Relaxed point defects in Ca5CdO6 (C2/m)

Each is one defect in a periodic cell, named by the atoms that it adds and removes. Nearby atoms may have rearranged, and its site needn't be the most stable one. Unless it was free, the lattice is the bulk crystal's, which may come from another functional.

Cd in place of one O atom (Ca25Cd6O29, charge -2), loosely relaxed in r2SCAN:
60
Lattice="7.8009 0 -5.5133 0 10.1307 0 6.8258 5.0654 5.513" pbc="T T T"
Ca 7.842 6.678 -5.459
Ca 7.809 3.43 -5.38
O 9.062 5.022 -4.244
O 8.775 1.66 -4.136
O 8.735 8.43 -4.125
Ca 10.154 3.343 -2.954
Ca 6.73 1.549 -2.894
Cd 6.526 5.373 -2.938
Cd 9.739 10.122 -2.771
Ca 3.963 3.401 -2.748
Ca 9.689 6.649 -2.719
Ca 6.835 8.448 -2.743
Cd 3.908 10.116 -2.735
Cd 7.918 3.752 -1.634
O 4.909 1.665 -1.408
O 1.991 3.372 -1.378
O 10.715 8.416 -1.395
O 4.881 8.481 -1.386
O 7.774 10.148 -1.362
O 10.789 11.77 -1.402
O 4.752 5.149 -1.336
O 10.092 4.888 -1.239
O 7.812 7.01 -1.201
Ca 2.894 1.595 -0.09
Ca 11.68 6.688 -0.126
Ca 11.642 13.56 -0.111
Ca 2.987 5.109 -0.022
Ca 5.839 6.768 0.002
Ca 2.881 8.48 0.001
Ca 8.797 8.519 0.041
Ca 5.861 10.138 0.009
Ca 11.71 10.083 -0.033
Ca 5.747 3.385 0.075
Ca 8.848 11.715 0.088
Ca 8.775 5.278 0.393
O 3.934 3.087 1.141
O 3.868 6.952 1.229
O 12.518 8.25 1.203
O 12.651 5.026 1.293
O 12.509 11.974 1.278
O 6.78 5.077 1.383
O 6.823 8.473 1.409
O 3.927 10.117 1.354
O 9.823 10.143 1.407
O 6.843 11.801 1.373
O 9.775 6.861 1.479
O 9.713 13.519 1.452
Cd 4.845 5.162 2.833
Ca 7.755 6.849 2.838
Ca 4.855 8.409 2.752
Cd 7.808 10.108 2.833
Ca 4.952 11.764 2.776
Ca 10.67 11.886 2.782
Ca 7.739 13.482 2.776
O 8.704 5.056 4.09
O 8.77 11.841 4.128
O 5.841 10.106 4.178
O 5.999 13.28 4.247
O 6.005 6.939 4.251
Ca 6.774 5.022 5.44

Cd in place of one O atom (Ca25Cd6O29, charge +3, atomic moments summing to 0.6 μB), loosely relaxed in r2SCAN:
60
Lattice="7.8009 0 -5.5133 0 10.1307 0 6.8258 5.0654 5.513" pbc="T T T"
O 8.84 5.048 -4.227
O 8.751 8.398 -4.167
O 8.719 1.699 -4.131
Cd 6.784 5.106 -3.599
Ca 6.764 1.563 -2.828
Ca 9.776 3.355 -2.801
Ca 9.743 6.74 -2.762
Ca 6.842 8.41 -2.756
Cd 9.708 10.103 -2.786
Ca 3.957 3.377 -2.71
Ca 3.944 6.745 -2.738
Cd 3.981 10.1 -2.629
O 2 3.331 -1.373
O 10.686 5.043 -1.368
O 2.007 6.747 -1.393
O 10.711 8.395 -1.389
O 7.786 10.15 -1.36
O 10.644 11.842 -1.375
O 4.932 1.69 -1.31
O 4.945 5.012 -1.279
O 7.847 6.737 -1.302
O 4.916 8.401 -1.34
Cd 7.133 4.672 -1.183
Ca 11.583 10.106 -0.127
Ca 2.874 1.602 0.007
Ca 2.931 5.06 -0.016
Ca 11.759 6.753 -0.045
Ca 2.927 8.442 0.013
Ca 8.791 8.454 0.03
Ca 5.875 10.09 0.034
Ca 11.724 13.502 -0.045
Ca 5.81 6.823 0.103
Ca 8.813 11.699 0.115
Ca 5.579 3.165 0.302
Ca 9.211 5.177 0.336
O 6.99 4.947 1.113
O 12.668 8.357 1.296
O 12.639 11.904 1.263
O 3.904 6.72 1.396
O 6.842 8.412 1.406
O 3.912 10.114 1.377
O 9.81 10.112 1.393
O 6.824 11.778 1.406
O 9.799 13.432 1.384
O 12.67 15.167 1.354
O 3.782 3.324 1.45
O 9.856 6.857 1.472
Ca 7.841 13.48 2.726
Cd 4.819 5.069 2.801
Ca 7.843 6.75 2.755
Ca 4.865 8.432 2.759
Cd 7.825 10.091 2.776
Ca 4.836 11.74 2.82
O 5.882 6.716 4.087
O 5.859 13.512 4.054
O 8.769 15.166 4.118
O 5.818 10.11 4.194
Ca 6.884 8.371 5.395
Ca 6.891 11.873 5.366
Ca 6.825 15.16 5.488

Cd in place of one O atom (Ca25Cd6O29, charge +1, atomic moments summing to 0.6 μB), loosely relaxed in r2SCAN:
60
Lattice="7.8009 0 -5.5133 0 10.1307 0 6.8258 5.0654 5.513" pbc="T T T"
Ca 7.794 3.4 -5.502
O 8.828 5.106 -4.24
O 8.742 8.429 -4.166
O 8.736 1.698 -4.133
Cd 6.661 5.289 -3.131
Ca 6.713 1.498 -2.9
Ca 9.917 3.347 -2.881
Ca 9.709 6.74 -2.759
Cd 9.724 10.12 -2.767
Ca 3.958 3.4 -2.709
Ca 3.887 6.782 -2.723
Ca 6.836 8.433 -2.748
Cd 3.913 10.109 -2.687
Cd 7.639 3.7 -1.475
O 10.643 5.054 -1.378
O 4.897 8.435 -1.362
O 10.716 8.428 -1.394
O 7.773 10.145 -1.37
O 10.7 11.821 -1.389
O 4.926 1.713 -1.334
O 1.96 3.355 -1.346
O 4.803 5.08 -1.293
O 7.861 6.838 -1.288
Ca 11.698 6.755 -0.054
Ca 11.662 10.103 -0.069
Ca 2.895 1.629 -0.021
Ca 2.897 5.103 -0.027
Ca 5.881 6.716 -0.012
Ca 2.931 8.448 0.021
Ca 8.786 8.488 0.029
Ca 5.864 10.124 0.02
Ca 11.656 13.531 -0.049
Ca 8.836 11.678 0.135
Ca 5.639 3.368 0.22
Ca 8.947 5.265 0.259
O 12.606 8.376 1.26
O 12.602 11.925 1.263
O 12.652 15.145 1.31
O 3.853 3.323 1.381
O 6.867 5.06 1.354
O 3.901 6.751 1.387
O 6.83 8.437 1.391
O 3.91 10.127 1.362
O 9.816 10.115 1.422
O 6.806 11.814 1.399
O 9.752 13.513 1.398
O 9.804 6.847 1.468
Ca 4.867 8.433 2.74
Ca 7.797 13.509 2.742
Cd 4.881 5.123 2.779
Ca 7.795 6.801 2.795
Cd 7.8 10.103 2.791
Ca 4.875 11.762 2.786
O 5.857 6.764 4.141
O 8.779 11.857 4.127
O 5.828 13.518 4.092
O 8.756 15.189 4.142
O 5.823 10.13 4.152
Ca 6.838 11.844 5.44
Ca 6.819 15.173 5.478
